Relaxed surfaces of Mo2Si3Ga (P4mm)

Miller indices refer to the conventional cell with roughly a = 3.2 Å, c = 8.0 Å. A slab's termination, or an adsorbate's site, needn't be the most stable one. Unless it was free, the lattice is the bulk crystal's, which may come from another functional.

A (001) slab (2 Ga, 4 Mo and 6 Si atoms), relaxed in RPBE with the first 6 atoms held:
12
Lattice="3.2382 0 0 0 3.2382 0 0 0 29.5349" pbc="T T F"
Si 1.619 1.619 6.223
Mo 0 0 7.406
Si 1.619 1.619 8.75
Si 0 0 10.07
Mo 1.619 1.619 11.316
Ga 0 0 12.811
Si 1.619 1.619 14.227
Mo 0 0 15.582
Si 1.619 1.619 16.875
Si 0 0 18.219
Mo 1.619 1.619 19.479
Ga 0 0 20.91

A (001) slab with C added as an adsorbate (1 C, 8 Ga, 16 Mo and 24 Si atoms), relaxed in RPBE with the first 24 atoms held:
49
Lattice="6.4764 0 0 0 6.4764 0 0 0 29.5349" pbc="T T F"
Ga 0 0 6.12
Ga 3.238 0 6.12
Ga 0 3.238 6.12
Ga 3.238 3.238 6.12
Mo 1.619 1.619 7.552
Mo 4.857 1.619 7.552
Mo 1.619 4.857 7.552
Mo 4.857 4.857 7.552
Si 0 0 8.813
Si 3.238 0 8.813
Si 0 3.238 8.813
Si 3.238 3.238 8.813
Si 1.619 1.619 10.148
Si 4.857 1.619 10.148
Si 1.619 4.857 10.148
Si 4.857 4.857 10.148
Mo 0 0 11.461
Mo 3.238 0 11.461
Mo 0 3.238 11.461
Mo 3.238 3.238 11.461
Si 1.619 1.619 12.811
Si 4.857 1.619 12.811
Si 1.619 4.857 12.811
Si 4.857 4.857 12.811
Ga 3.241 0 14.23
Ga 6.473 0 14.23
Ga 0.003 3.238 14.226
Ga 3.236 3.238 14.226
Mo 1.619 1.622 15.727
Mo 4.857 1.629 15.727
Mo 4.857 4.848 15.727
Mo 1.619 4.855 15.727
Si 0.002 0 16.941
Si 3.236 0 16.941
Si 0.007 3.238 16.946
Si 3.232 3.238 16.946
Si 1.619 1.649 18.288
Si 4.857 1.617 18.286
Si 1.619 4.828 18.288
Si 4.857 4.859 18.286
Mo 0.013 0 19.615
Mo 3.225 0 19.615
Mo 0.01 3.238 19.671
Mo 3.228 3.238 19.671
Si 4.857 1.668 20.823
Si 4.857 4.809 20.823
Si 1.619 1.766 20.941
Si 1.619 4.711 20.941
C 1.619 0 21.189

A (001) slab with O added as an adsorbate (8 Ga, 16 Mo, 1 O and 24 Si atoms), relaxed in RPBE with the first 24 atoms held:
49
Lattice="6.4764 0 0 0 6.4764 0 0 0 29.5349" pbc="T T F"
Ga 0 0 6.12
Ga 3.238 0 6.12
Ga 0 3.238 6.12
Ga 3.238 3.238 6.12
Mo 1.619 1.619 7.552
Mo 4.857 1.619 7.552
Mo 1.619 4.857 7.552
Mo 4.857 4.857 7.552
Si 0 0 8.813
Si 3.238 0 8.813
Si 0 3.238 8.813
Si 3.238 3.238 8.813
Si 1.619 1.619 10.148
Si 4.857 1.619 10.148
Si 1.619 4.857 10.148
Si 4.857 4.857 10.148
Mo 0 0 11.461
Mo 3.238 0 11.461
Mo 0 3.238 11.461
Mo 3.238 3.238 11.461
Si 1.619 1.619 12.811
Si 4.857 1.619 12.811
Si 1.619 4.857 12.811
Si 4.857 4.857 12.811
Ga 3.238 0.001 14.226
Ga 0 3.241 14.23
Ga 3.238 3.236 14.226
Ga 0 6.472 14.23
Mo 1.627 1.618 15.722
Mo 4.849 1.618 15.722
Mo 1.636 4.857 15.733
Mo 4.841 4.857 15.733
Si 0 3.238 16.933
Si 0 6.474 16.934
Si 3.238 0.013 16.951
Si 3.238 3.224 16.95
Si 1.632 1.618 18.285
Si 4.845 1.618 18.285
Si 1.676 4.856 18.302
Si 4.801 4.856 18.302
Mo 0 3.264 19.521
Mo 0 6.45 19.52
Mo 3.238 0.065 19.743
Mo 3.238 3.173 19.744
Si 1.618 4.857 20.831
Si 4.858 4.857 20.831
Si 1.334 1.617 20.919
Si 5.142 1.617 20.919
O 0 1.617 22.094

A (001) slab with O added as an adsorbate (8 Ga, 16 Mo, 1 O and 24 Si atoms), relaxed in RPBE with the first 24 atoms held:
49
Lattice="6.4764 0 0 0 6.4764 0 0 0 29.5349" pbc="T T F"
Ga 0 0 6.12
Ga 3.238 0 6.12
Ga 0 3.238 6.12
Ga 3.238 3.238 6.12
Mo 1.619 1.619 7.552
Mo 4.857 1.619 7.552
Mo 1.619 4.857 7.552
Mo 4.857 4.857 7.552
Si 0 0 8.813
Si 3.238 0 8.813
Si 0 3.238 8.813
Si 3.238 3.238 8.813
Si 1.619 1.619 10.148
Si 4.857 1.619 10.148
Si 1.619 4.857 10.148
Si 4.857 4.857 10.148
Mo 0 0 11.461
Mo 3.238 0 11.461
Mo 0 3.238 11.461
Mo 3.238 3.238 11.461
Si 1.619 1.619 12.811
Si 4.857 1.619 12.811
Si 1.619 4.857 12.811
Si 4.857 4.857 12.811
Ga 3.24 3.24 14.229
Ga 6.475 3.24 14.229
Ga 3.24 6.475 14.229
Ga 6.475 6.474 14.229
Mo 1.619 1.619 15.722
Mo 4.857 1.619 15.721
Mo 1.619 4.857 15.721
Mo 4.857 4.857 15.736
Si 0.001 0.001 16.948
Si 3.237 0.001 16.948
Si 0.001 3.237 16.948
Si 3.237 3.237 16.948
Si 1.62 1.618 18.295
Si 4.858 1.618 18.266
Si 1.62 4.857 18.266
Si 4.858 4.857 18.326
Mo 0.01 0.007 19.619
Mo 3.231 0.008 19.619
Mo 0.009 3.229 19.618
Mo 3.231 3.229 19.619
Si 4.859 1.618 20.741
Si 1.62 4.856 20.741
Si 4.859 4.856 20.915
Si 1.62 1.618 21.002
O 1.62 1.618 22.568
